Relaxed structures from a DFT study of N on O's site in Si2N2O (Cmc21)

They can include metastable forms and reference structures, such as a clean host or a free molecule. Learned potentials proposed many of the starting structures, and made any amorphous part.

A periodic cell (N65O31Si64, charge +1, net moment 2 μB), relaxed in HSE06:
160
Lattice="-4.4433 -8.2584 -9.7141 4.4433 8.2584 -9.7141 13.33 2.7528 0" pbc="T T T"
N 1.947 -0.676 -17.755
N 6.396 2.074 -17.755
N 11.379 2.077 -17.755
O 8.887 1.138 -17.242
O 13.328 3.904 -17.237
Si 1.57 0.832 -16.999
Si 7.313 0.827 -17.001
Si 10.46 0.838 -16.993
Si 11.757 3.584 -16.997
N 2.491 -2.077 -15.328
N 1.948 0.677 -15.326
N 6.939 0.677 -15.327
N 10.836 0.679 -15.325
N 2.494 3.43 -15.325
N 6.394 3.431 -15.325
N 11.379 3.432 -15.326
O 8.886 -1.15 -14.811
O -0.002 -1.149 -14.812
O 4.444 1.604 -14.806
O 8.886 4.358 -14.81
Si 1.57 -0.834 -14.577
Si 7.313 -0.835 -14.58
Si 10.456 -0.827 -14.567
Si 2.871 1.921 -14.578
Si 6.016 1.921 -14.578
Si 11.757 1.925 -14.57
Si 7.316 4.677 -14.576
Si 10.459 4.675 -14.57
N 2.496 -3.437 -12.898
N 6.389 -3.435 -12.9
N 1.949 -0.688 -12.904
N 6.935 -0.688 -12.906
N 10.838 -0.682 -12.898
N 2.498 2.066 -12.897
N 6.388 2.067 -12.898
N 11.382 2.071 -12.898
N 6.932 4.83 -12.903
N 10.834 4.825 -12.898
N 15.282 7.582 -12.903
O 0.002 -4.36 -12.387
O 4.442 -1.599 -12.37
O 8.89 1.147 -12.388
O 13.326 3.902 -12.382
O 8.886 6.648 -12.38
O 4.442 3.886 -12.328
Si 1.562 0.816 -12.171
Si 7.324 0.816 -12.173
Si 2.859 3.583 -12.159
Si 6.026 3.583 -12.159
Si -1.569 -4.678 -12.142
Si 1.573 -4.68 -12.141
Si 2.87 -1.932 -12.144
Si 6.014 -1.931 -12.145
Si 10.465 0.825 -12.144
Si 11.75 3.58 -12.144
Si 7.314 6.34 -12.144
Si 10.459 6.332 -12.141
N -1.941 -4.825 -10.47
N 1.949 -4.827 -10.47
N 6.938 -4.822 -10.471
N 2.491 -2.077 -10.47
N 6.393 -2.074 -10.472
N 1.934 0.658 -10.484
N 6.955 0.658 -10.485
N 10.829 0.679 -10.47
N 2.45 3.44 -10.481
N 6.434 3.439 -10.482
N 11.378 3.433 -10.471
N 6.933 6.196 -10.472
N 10.838 6.185 -10.471
N 11.378 8.939 -10.47
N 15.281 8.949 -10.474
O 4.443 -3.897 -9.956
O -0.011 -1.152 -9.95
O 4.442 7.112 -9.952
O 0 -6.655 -9.95
O 8.897 -1.157 -9.946
N 4.443 1.708 -9.864
O 8.889 4.365 -9.947
O 13.325 7.118 -9.942
Si -1.57 -6.333 -9.712
Si 1.571 -6.334 -9.712
Si 2.871 -3.588 -9.713
Si 6.014 -3.584 -9.713
Si 1.557 -0.859 -9.707
Si 7.329 -0.859 -9.706
Si 10.471 -0.832 -9.712
Si 6.196 1.949 -9.706
Si 11.745 1.925 -9.714
Si 2.691 1.951 -9.706
Si 7.33 4.714 -9.706
Si 10.466 4.681 -9.713
Si 6.011 7.441 -9.712
Si 11.747 7.435 -9.712
Si 14.884 7.468 -9.706
Si 16.203 10.193 -9.712
N -1.949 -6.185 -8.04
N 2.495 -3.433 -8.041
N 6.391 -3.432 -8.042
N 1.949 -0.682 -8.042
N 6.935 -0.683 -8.042
N 10.846 -0.681 -8.042
N 2.444 2.079 -8.036
N 6.442 2.078 -8.036
N 11.373 2.074 -8.044
N 6.925 4.833 -8.043
N 10.836 4.827 -8.042
N 11.373 7.579 -8.041
N 15.291 7.588 -8.043
O 0.003 -4.36 -7.52
O 4.442 -1.596 -7.528
O 8.895 1.133 -7.522
O 4.443 3.846 -7.538
O 13.321 3.89 -7.525
O 8.882 6.645 -7.529
Si -1.568 -4.68 -7.284
Si 1.575 -4.679 -7.285
Si 2.873 -1.929 -7.283
Si 6.012 -1.929 -7.281
Si 1.549 0.804 -7.263
Si 7.336 0.802 -7.262
Si 10.471 0.822 -7.284
Si 2.864 3.592 -7.275
Si 6.022 3.591 -7.275
Si 11.744 3.579 -7.284
Si 7.311 6.343 -7.281
Si 10.456 6.333 -7.286
N 2.494 -2.073 -5.613
N 6.392 -2.075 -5.612
N 1.952 0.676 -5.607
N 6.933 0.674 -5.606
N 10.842 0.678 -5.613
N 2.492 3.432 -5.612
N 6.394 3.43 -5.612
N 11.376 3.43 -5.613
N 10.833 6.182 -5.616
O 0.001 -1.144 -5.098
O 8.886 -1.144 -5.096
O 4.443 1.609 -5.107
O 8.885 4.357 -5.1
Si 1.572 -0.833 -4.85
Si 10.458 -0.828 -4.863
Si 2.872 1.924 -4.852
Si 6.014 1.922 -4.851
Si 11.758 1.925 -4.857
Si 7.316 4.676 -4.854
Si 10.457 4.675 -4.858
Si 7.312 -0.836 -4.849
N 1.948 -0.678 -3.182
N 6.936 -0.683 -3.181
N 2.495 2.073 -3.184
N 6.392 2.071 -3.184
N 11.381 2.074 -3.186
O 8.885 1.141 -2.669
O 13.329 3.901 -2.671
Si 1.571 0.832 -2.427
Si 7.312 0.826 -2.426
Si 10.458 0.835 -2.433
Si 11.758 3.582 -2.43
N 1.947 0.686 -0.755

A periodic cell (N65O31Si64, net moment 1 μB), relaxed in HSE06:
160
Lattice="-4.4433 -8.2584 -9.7141 4.4433 8.2584 -9.7141 13.33 2.7528 0" pbc="T T T"
N 1.949 -0.684 -17.755
N 6.398 2.071 -17.758
N 11.38 2.068 -17.756
O 8.885 1.146 -17.233
O 13.329 3.893 -17.236
Si 1.572 0.822 -16.997
Si 7.313 0.826 -16.999
Si 10.457 0.826 -16.998
Si 11.757 3.574 -16.999
N 2.494 -2.074 -15.326
N 1.951 0.676 -15.326
N 6.931 0.678 -15.328
N 10.837 0.678 -15.327
N 2.487 3.427 -15.326
N 6.401 3.429 -15.327
N 11.379 3.429 -15.327
O 0 -1.147 -14.805
O 8.882 -1.14 -14.807
O 4.442 1.612 -14.807
O 8.889 4.363 -14.807
Si 1.573 -0.83 -14.568
Si 7.309 -0.827 -14.569
Si 10.455 -0.826 -14.568
Si 2.867 1.923 -14.567
Si 6.016 1.925 -14.569
Si 11.757 1.922 -14.569
Si 7.315 4.677 -14.569
Si 10.462 4.675 -14.569
N 2.491 -3.432 -12.898
N 6.395 -3.432 -12.898
N 1.953 -0.68 -12.897
N 6.933 -0.679 -12.898
N 10.836 -0.679 -12.898
N 2.491 2.073 -12.897
N 6.395 2.074 -12.899
N 11.376 2.073 -12.899
N 6.935 4.827 -12.899
N 10.84 4.826 -12.899
N 15.28 7.579 -12.902
O -0.002 -4.363 -12.378
O 4.444 -1.611 -12.379
O 8.885 1.142 -12.374
O 4.442 3.897 -12.38
O 13.33 3.894 -12.38
O 8.888 6.647 -12.38
Si -1.576 -4.677 -12.139
Si 1.572 -4.677 -12.141
Si 2.871 -1.926 -12.141
Si 6.017 -1.926 -12.14
Si 1.573 0.827 -12.141
Si 7.311 0.827 -12.14
Si 10.46 0.827 -12.139
Si 2.868 3.582 -12.143
Si 6.016 3.581 -12.143
Si 11.757 3.58 -12.143
Si 7.315 6.333 -12.141
Si 10.462 6.333 -12.144
N -1.955 -4.826 -10.469
N 1.951 -4.825 -10.47
N 6.935 -4.827 -10.47
N 2.494 -2.072 -10.469
N 6.397 -2.074 -10.47
N 1.951 0.682 -10.469
N 6.926 0.678 -10.472
N 10.847 0.679 -10.471
N 2.488 3.435 -10.472
N 6.396 3.435 -10.473
N 11.378 3.434 -10.472
N 6.936 6.185 -10.469
N 10.837 6.186 -10.471
N 11.376 8.938 -10.473
N 15.28 8.938 -10.472
O -0.001 -6.647 -9.952
O 4.443 -3.896 -9.951
O 0.004 -1.141 -9.963
O 4.44 1.615 -9.968
O 4.443 7.114 -9.953
O 13.326 7.117 -9.956
O 8.886 -1.158 -9.947
O 8.887 4.363 -9.945
Si -1.575 -6.333 -9.714
Si 1.573 -6.333 -9.715
Si 2.87 -3.58 -9.714
Si 6.017 -3.581 -9.715
Si 1.575 -0.826 -9.714
Si 7.315 -0.824 -9.712
Si 10.456 -0.824 -9.711
Si 2.87 1.929 -9.716
Si 6.011 1.93 -9.721
Si 11.763 1.929 -9.719
Si 7.314 4.679 -9.712
Si 10.461 4.679 -9.713
Si 6.016 7.43 -9.713
Si 11.754 7.432 -9.715
Si 14.899 7.432 -9.715
Si 16.2 10.182 -9.714
N -1.949 -6.195 -8.04
N 2.487 -3.434 -8.043
N 6.39 -3.443 -8.041
N 1.947 -0.679 -8.041
N 6.9 -0.691 -8.046
N 10.871 -0.691 -8.046
N 2.505 2.074 -8.042
N 6.353 2.083 -8.039
N 11.418 2.084 -8.038
N 6.933 4.824 -8.041
N 10.842 4.826 -8.042
N 11.378 7.578 -8.043
N 15.27 7.577 -8.043
N 8.886 1.041 -7.727
O 0.006 -4.375 -7.514
O 4.434 -1.62 -7.517
O 4.432 3.928 -7.51
O 13.344 3.924 -7.514
O 8.886 6.645 -7.525
Si -1.564 -4.696 -7.28
Si 1.58 -4.684 -7.283
Si 2.861 -1.929 -7.284
Si 6.004 -1.943 -7.281
Si 1.583 0.832 -7.283
Si 7.26 0.822 -7.299
Si 10.512 0.822 -7.299
Si 2.863 3.585 -7.283
Si 6 3.593 -7.279
Si 11.775 3.593 -7.28
Si 7.313 6.331 -7.284
Si 10.46 6.333 -7.285
N 2.489 -2.076 -5.612
N 6.397 -2.078 -5.613
N 1.959 0.678 -5.613
N 6.909 0.678 -5.618
N 10.863 0.679 -5.618
N 2.48 3.432 -5.614
N 6.392 3.436 -5.612
N 11.384 3.436 -5.612
N 10.836 6.185 -5.613
O 0.007 -1.134 -5.09
O 8.886 -1.125 -5.1
O 4.437 1.623 -5.09
O 8.887 4.357 -5.094
Si 1.58 -0.826 -4.854
Si 7.309 -0.823 -4.862
Si 10.462 -0.823 -4.861
Si 2.864 1.93 -4.853
Si 6.01 1.929 -4.854
Si 11.764 1.929 -4.854
Si 7.314 4.678 -4.855
Si 10.46 4.678 -4.855
N 1.956 -0.678 -3.183
N 6.935 -0.679 -3.188
N 2.487 2.075 -3.183
N 6.394 2.074 -3.185
N 11.377 2.074 -3.185
O 8.885 1.144 -2.667
O 13.329 3.893 -2.665
Si 1.573 0.827 -2.426
Si 7.312 0.827 -2.43
Si 10.459 0.828 -2.43
Si 11.756 3.58 -2.427
N 1.951 0.679 -0.755

A periodic cell (N65O31Si64, charge -1), relaxed in HSE06:
160
Lattice="-4.4433 -8.2584 -9.7141 4.4433 8.2584 -9.7141 13.33 2.7528 0" pbc="T T T"
N 1.944 -0.673 -17.754
N 6.416 2.074 -17.757
N 11.382 2.067 -17.756
O 8.901 1.132 -17.305
O 13.31 3.9 -17.295
Si 1.548 0.835 -16.988
Si 7.333 0.831 -16.989
Si 10.459 0.82 -17.009
Si 11.752 3.578 -17.006
N 2.479 -2.063 -15.328
N 1.825 0.699 -15.311
N 7.061 0.699 -15.311
N 10.809 0.677 -15.33
N 2.462 3.426 -15.326
N 6.428 3.426 -15.326
N 11.387 3.429 -15.329
N 4.444 1.466 -14.929
O -0.025 -1.207 -14.789
O 8.901 -1.214 -14.781
O 8.9 4.378 -14.8
Si 1.543 -0.818 -14.573
Si 7.335 -0.818 -14.571
Si 10.461 -0.838 -14.569
Si 2.92 1.881 -14.594
Si 5.967 1.882 -14.594
Si 11.743 1.914 -14.57
Si 7.316 4.666 -14.571
Si 10.47 4.679 -14.57
N 2.489 -3.43 -12.9
N 6.393 -3.43 -12.899
N 1.936 -0.683 -12.898
N 6.941 -0.682 -12.898
N 10.854 -0.678 -12.9
N 2.469 2.078 -12.903
N 6.418 2.08 -12.903
N 11.362 2.076 -12.899
N 6.936 4.828 -12.898
N 10.844 4.83 -12.897
N 15.285 7.58 -12.898
O 0.004 -4.373 -12.378
O 4.44 -1.616 -12.365
O 8.892 1.124 -12.366
O 4.445 3.902 -12.362
O 13.321 3.884 -12.362
O 8.886 6.65 -12.371
Si 1.575 0.835 -12.151
Si 7.308 0.835 -12.151
Si 2.871 3.565 -12.156
Si 6.019 3.567 -12.155
Si -1.57 -4.68 -12.139
Si 1.579 -4.678 -12.141
Si 2.862 -1.919 -12.144
Si 6.017 -1.918 -12.144
Si 10.461 0.822 -12.137
Si 11.751 3.577 -12.138
Si 7.31 6.33 -12.142
Si 10.459 6.334 -12.139
N -1.951 -4.828 -10.471
N 1.954 -4.829 -10.472
N 6.926 -4.825 -10.47
N 2.482 -2.075 -10.471
N 6.399 -2.073 -10.471
N 1.953 0.678 -10.472
N 6.938 0.679 -10.471
N 10.844 0.675 -10.466
N 2.493 3.43 -10.473
N 6.396 3.435 -10.472
N 11.366 3.43 -10.466
N 6.931 6.189 -10.47
N 10.843 6.186 -10.468
N 11.374 8.937 -10.471
N 15.285 8.938 -10.47
O 4.436 -3.888 -9.954
O 4.443 7.125 -9.958
O 0.001 -6.645 -9.94
O -0.004 -1.135 -9.945
O 8.892 -1.143 -9.94
O 4.446 1.609 -9.94
O 8.884 4.373 -9.946
O 13.332 7.119 -9.949
Si -1.575 -6.332 -9.702
Si 1.576 -6.332 -9.702
Si 2.861 -3.579 -9.707
Si 6.009 -3.577 -9.714
Si 1.572 -0.825 -9.715
Si 7.316 -0.825 -9.715
Si 10.468 -0.831 -9.702
Si 2.87 1.924 -9.719
Si 6.022 1.928 -9.718
Si 11.752 1.926 -9.708
Si 7.307 4.682 -9.714
Si 10.458 4.683 -9.708
Si 6.017 7.437 -9.71
Si 11.758 7.435 -9.707
Si 14.909 7.427 -9.718
Si 16.2 10.185 -9.714
N -1.973 -6.184 -8.043
N 2.482 -3.436 -8.039
N 6.378 -3.436 -8.04
N 1.949 -0.682 -8.041
N 6.931 -0.681 -8.043
N 10.853 -0.683 -8.037
N 2.492 2.069 -8.044
N 6.405 2.075 -8.044
N 11.374 2.076 -8.037
N 6.931 4.833 -8.042
N 10.84 4.831 -8.038
N 11.378 7.582 -8.04
N 15.293 7.572 -8.046
O 0.002 -4.364 -7.532
O 4.438 -1.607 -7.518
O 8.89 1.132 -7.521
O 4.449 3.886 -7.527
O 13.329 3.894 -7.517
O 8.884 6.636 -7.532
Si -1.565 -4.695 -7.26
Si 1.569 -4.695 -7.261
Si 2.863 -1.934 -7.283
Si 6.011 -1.926 -7.285
Si 1.574 0.825 -7.286
Si 7.315 0.825 -7.288
Si 10.467 0.818 -7.28
Si 2.876 3.574 -7.288
Si 6.024 3.581 -7.288
Si 11.753 3.583 -7.281
Si 7.309 6.345 -7.282
Si 10.458 6.344 -7.28
N 2.493 -2.073 -5.61
N 6.401 -2.072 -5.616
N 1.956 0.68 -5.614
N 6.93 0.682 -5.617
N 10.837 0.682 -5.608
N 2.508 3.433 -5.615
N 6.398 3.437 -5.615
N 11.373 3.437 -5.611
N 10.842 6.195 -5.612
O -0.001 -1.131 -5.092
O 8.88 -1.124 -5.082
O 4.447 1.609 -5.087
O 8.884 4.377 -5.095
Si 1.576 -0.829 -4.857
Si 7.31 -0.822 -4.855
Si 10.463 -0.839 -4.856
Si 2.873 1.925 -4.857
Si 6.021 1.93 -4.857
Si 11.752 1.927 -4.855
Si 7.309 4.693 -4.859
Si 10.46 4.691 -4.858
N 1.953 -0.677 -3.185
N 6.927 -0.675 -3.185
N 2.489 2.074 -3.187
N 6.403 2.075 -3.187
N 11.376 2.076 -3.183
O 8.888 1.141 -2.659
O 13.328 3.895 -2.658
Si 1.574 0.828 -2.426
Si 7.314 0.828 -2.425
Si 10.464 0.822 -2.429
Si 11.752 3.583 -2.427
N 1.957 0.681 -0.758

A periodic cell (N65O31Si64, charge +1, net moment 2 μB), relaxed in DD-r2SCAN (31.1% exact exchange):
160
Lattice="-4.4162 -8.2106 -9.6588 4.4162 8.2106 -9.6588 13.2486 2.7369 0" pbc="T T T"
N 1.928 -0.673 -17.652
N 6.352 2.061 -17.652
N 11.315 2.065 -17.653
O 8.833 1.135 -17.148
O 13.246 3.886 -17.142
Si 1.559 0.83 -16.902
Si 7.27 0.824 -16.904
Si 10.395 0.835 -16.897
Si 11.686 3.566 -16.9
N 2.481 -2.062 -15.239
N 1.93 0.677 -15.237
N 6.903 0.676 -15.238
N 10.764 0.679 -15.236
N 2.485 3.413 -15.236
N 6.349 3.414 -15.235
N 11.314 3.416 -15.237
O -0.003 -1.144 -14.734
O 8.833 -1.146 -14.732
O 4.417 1.592 -14.724
O 8.831 4.333 -14.731
Si 1.558 -0.829 -14.495
Si 7.27 -0.831 -14.497
Si 10.392 -0.823 -14.485
Si 2.854 1.909 -14.494
Si 5.979 1.91 -14.494
Si 11.685 1.914 -14.488
Si 10.393 4.649 -14.487
Si 7.271 4.651 -14.493
N 2.487 -3.418 -12.823
N 6.342 -3.417 -12.825
N 1.929 -0.686 -12.829
N 6.899 -0.686 -12.831
N 10.766 -0.68 -12.824
N 2.488 2.052 -12.82
N 6.344 2.053 -12.821
N 11.319 2.058 -12.823
N 6.895 4.802 -12.828
N 10.76 4.796 -12.823
N 15.183 7.537 -12.828
O 0.003 -4.33 -12.322
O 4.414 -1.584 -12.302
O 8.838 1.144 -12.328
O 4.415 3.862 -12.259
O 13.242 3.885 -12.321
O 8.831 6.615 -12.314
Si 1.562 -4.652 -12.072
Si -1.557 -4.65 -12.074
Si 2.852 -1.919 -12.075
Si 5.976 -1.918 -12.077
Si 1.547 0.813 -12.103
Si 7.283 0.811 -12.105
Si 10.401 0.821 -12.076
Si 2.841 3.564 -12.089
Si 5.99 3.564 -12.089
Si 11.678 3.561 -12.076
Si 7.269 6.307 -12.076
Si 10.393 6.298 -12.072
N -1.921 -4.794 -10.41
N 1.931 -4.796 -10.408
N 6.902 -4.79 -10.41
N 2.481 -2.061 -10.409
N 6.348 -2.059 -10.411
N 1.908 0.656 -10.424
N 6.926 0.656 -10.425
N 10.754 0.679 -10.409
N 2.44 3.424 -10.419
N 6.39 3.423 -10.419
N 11.315 3.416 -10.41
N 6.896 6.165 -10.411
N 10.766 6.153 -10.409
N 11.315 8.891 -10.409
N 15.181 8.901 -10.413
O 0.001 -6.62 -9.897
O 4.415 -3.875 -9.904
O -0.014 -1.153 -9.897
O 8.844 -1.159 -9.891
O 8.835 4.339 -9.894
O 4.415 7.069 -9.9
O 13.243 7.076 -9.888
N 4.416 1.685 -9.813
Si -1.559 -6.296 -9.657
Si 1.561 -6.297 -9.657
Si 2.854 -3.567 -9.658
Si 5.976 -3.563 -9.658
Si 1.543 -0.855 -9.652
Si 7.288 -0.856 -9.651
Si 10.407 -0.828 -9.657
Si 11.672 1.913 -9.659
Si 7.286 4.689 -9.651
Si 10.402 4.654 -9.658
Si 5.973 7.399 -9.657
Si 11.675 7.392 -9.656
Si 14.792 7.426 -9.651
Si 16.104 10.135 -9.657
Si 2.649 1.943 -9.649
Si 6.184 1.942 -9.649
N -1.931 -6.151 -7.993
N 2.486 -3.414 -7.994
N 6.345 -3.412 -7.995
N 1.929 -0.679 -7.996
N 6.898 -0.679 -7.996
N 10.777 -0.679 -7.995
N 2.43 2.065 -7.988
N 6.402 2.064 -7.988
N 11.308 2.06 -7.997
N 6.888 4.805 -7.996
N 10.763 4.798 -7.995
N 11.308 7.534 -7.993
N 15.193 7.544 -7.996
O 0.004 -4.332 -7.481
O 4.415 -1.582 -7.49
O 8.842 1.126 -7.483
O 4.416 3.82 -7.507
O 13.236 3.869 -7.485
O 8.827 6.612 -7.49
Si -1.556 -4.652 -7.242
Si 1.565 -4.651 -7.243
Si 2.855 -1.915 -7.242
Si 5.974 -1.916 -7.24
Si 1.536 0.802 -7.221
Si 7.294 0.799 -7.22
Si 10.408 0.818 -7.243
Si 2.847 3.572 -7.235
Si 5.985 3.57 -7.235
Si 11.671 3.559 -7.242
Si 7.266 6.308 -7.24
Si 10.39 6.298 -7.245
N 2.483 -2.057 -5.58
N 6.347 -2.059 -5.579
N 1.934 0.676 -5.574
N 6.897 0.673 -5.572
N 10.771 0.676 -5.58
N 2.485 3.416 -5.579
N 6.346 3.414 -5.579
N 11.31 3.413 -5.58
N 10.76 6.149 -5.582
O 0.001 -1.138 -5.073
O 8.832 -1.14 -5.071
O 4.416 1.596 -5.082
O 8.829 4.33 -5.076
Si 1.561 -0.827 -4.823
Si 7.269 -0.831 -4.821
Si 10.394 -0.823 -4.835
Si 2.856 1.914 -4.825
Si 5.976 1.911 -4.824
Si 11.687 1.914 -4.829
Si 7.271 4.649 -4.828
Si 10.391 4.648 -4.831
N 1.93 -0.675 -3.162
N 6.899 -0.68 -3.161
N 2.486 2.06 -3.165
N 6.348 2.058 -3.165
N 11.317 2.061 -3.166
O 8.831 1.138 -2.658
O 13.247 3.884 -2.66
Si 1.56 0.83 -2.413
Si 7.268 0.823 -2.413
Si 10.393 0.832 -2.42
Si 11.686 3.564 -2.416
N 1.928 0.686 -0.75

A periodic cell (N65O31Si64, net moment 1 μB), relaxed in DD-r2SCAN (31.1% exact exchange):
160
Lattice="-4.4162 -8.2106 -9.6588 4.4162 8.2106 -9.6588 13.2486 2.7369 0" pbc="T T T"
N 1.932 -0.682 -17.653
N 6.353 2.057 -17.656
N 11.315 2.054 -17.654
O 8.83 1.143 -17.14
O 13.248 3.873 -17.143
Si 1.562 0.818 -16.902
Si 7.268 0.822 -16.903
Si 10.392 0.823 -16.903
Si 11.686 3.555 -16.903
N 2.484 -2.06 -15.238
N 1.934 0.675 -15.238
N 6.893 0.676 -15.24
N 10.765 0.677 -15.24
N 2.476 3.409 -15.239
N 6.356 3.412 -15.239
N 11.315 3.411 -15.239
O 0 -1.143 -14.725
O 8.827 -1.136 -14.727
O 4.414 1.601 -14.727
O 8.834 4.335 -14.727
Si 1.563 -0.826 -14.486
Si 7.265 -0.823 -14.487
Si 10.39 -0.822 -14.486
Si 2.851 1.911 -14.486
Si 5.978 1.913 -14.487
Si 11.686 1.91 -14.487
Si 7.271 4.649 -14.487
Si 10.398 4.647 -14.487
N 2.482 -3.414 -12.824
N 6.351 -3.414 -12.825
N 1.936 -0.678 -12.823
N 6.896 -0.677 -12.824
N 10.764 -0.677 -12.824
N 2.48 2.059 -12.823
N 6.35 2.06 -12.825
N 11.312 2.059 -12.825
N 6.898 4.797 -12.825
N 10.769 4.796 -12.825
N 15.181 7.534 -12.828
O -0.002 -4.335 -12.312
O 4.417 -1.6 -12.314
O 8.831 1.138 -12.306
O 4.415 3.877 -12.313
O 13.249 3.874 -12.315
O 8.834 6.611 -12.315
Si -1.566 -4.649 -12.071
Si 1.561 -4.649 -12.073
Si 2.855 -1.914 -12.073
Si 5.98 -1.914 -12.072
Si 1.563 0.823 -12.073
Si 7.267 0.824 -12.071
Si 10.395 0.824 -12.071
Si 2.851 3.562 -12.075
Si 5.978 3.562 -12.075
Si 11.686 3.56 -12.075
Si 7.271 6.297 -12.073
Si 10.397 6.297 -12.075
N -1.939 -4.796 -10.409
N 1.934 -4.795 -10.41
N 6.898 -4.797 -10.41
N 2.486 -2.057 -10.409
N 6.353 -2.061 -10.41
N 1.933 0.681 -10.409
N 6.886 0.677 -10.411
N 10.777 0.677 -10.411
N 2.477 3.418 -10.412
N 6.352 3.417 -10.412
N 11.315 3.416 -10.412
N 6.9 6.151 -10.409
N 10.765 6.152 -10.411
N 11.311 8.889 -10.412
N 15.181 8.889 -10.412
O -0.001 -6.61 -9.9
O 4.416 -3.877 -9.899
O 0.006 -1.138 -9.913
O 8.831 -1.148 -9.894
O 4.411 1.604 -9.92
O 8.834 4.335 -9.893
O 4.416 7.07 -9.9
O 13.244 7.074 -9.905
Si -1.565 -6.297 -9.66
Si 1.562 -6.296 -9.66
Si 2.854 -3.56 -9.659
Si 5.979 -3.561 -9.66
Si 1.566 -0.821 -9.66
Si 7.27 -0.82 -9.658
Si 10.393 -0.819 -9.657
Si 2.852 1.918 -9.663
Si 5.971 1.918 -9.666
Si 11.694 1.917 -9.665
Si 7.27 4.65 -9.658
Si 10.397 4.651 -9.659
Si 5.978 7.386 -9.659
Si 11.683 7.388 -9.661
Si 14.806 7.389 -9.661
Si 16.102 10.122 -9.66
N -1.932 -6.161 -7.994
N 2.478 -3.416 -7.997
N 6.346 -3.424 -7.995
N 1.93 -0.676 -7.995
N 6.866 -0.689 -7.999
N 10.797 -0.689 -7.999
N 2.497 2.061 -7.995
N 6.303 2.069 -7.992
N 11.36 2.069 -7.992
N 6.896 4.794 -7.994
N 10.772 4.796 -7.995
N 11.314 7.532 -7.996
N 15.17 7.531 -7.997
N 8.831 1.053 -7.681
O 0.006 -4.346 -7.476
O 4.407 -1.608 -7.48
O 4.403 3.912 -7.471
O 13.264 3.907 -7.476
O 8.832 6.609 -7.487
Si 7.21 0.819 -7.258
Si 10.453 0.819 -7.258
Si -1.554 -4.667 -7.24
Si 1.569 -4.655 -7.243
Si 2.844 -1.916 -7.243
Si 5.967 -1.93 -7.241
Si 1.574 0.829 -7.243
Si 2.846 3.566 -7.243
Si 5.961 3.574 -7.239
Si 11.706 3.574 -7.24
Si 7.27 6.295 -7.244
Si 10.396 6.297 -7.245
N 2.48 -2.062 -5.58
N 6.353 -2.064 -5.581
N 1.943 0.677 -5.581
N 6.87 0.676 -5.585
N 10.793 0.677 -5.585
N 2.469 3.415 -5.581
N 6.347 3.418 -5.58
N 11.321 3.418 -5.58
N 10.764 6.152 -5.581
O 0.008 -1.13 -5.065
O 8.831 -1.118 -5.076
O 4.409 1.612 -5.065
O 8.833 4.329 -5.07
Si 1.57 -0.821 -4.827
Si 7.265 -0.819 -4.835
Si 10.397 -0.818 -4.835
Si 2.847 1.919 -4.827
Si 5.971 1.918 -4.827
Si 11.694 1.917 -4.827
Si 7.27 4.65 -4.828
Si 10.396 4.65 -4.829
N 1.939 -0.676 -3.164
N 6.898 -0.677 -3.169
N 2.477 2.062 -3.164
N 6.35 2.061 -3.166
N 11.313 2.06 -3.166
O 8.831 1.141 -2.656
O 13.248 3.873 -2.654
Si 1.562 0.823 -2.413
Si 7.268 0.824 -2.417
Si 10.394 0.824 -2.417
Si 11.685 3.56 -2.414
N 1.933 0.676 -0.75
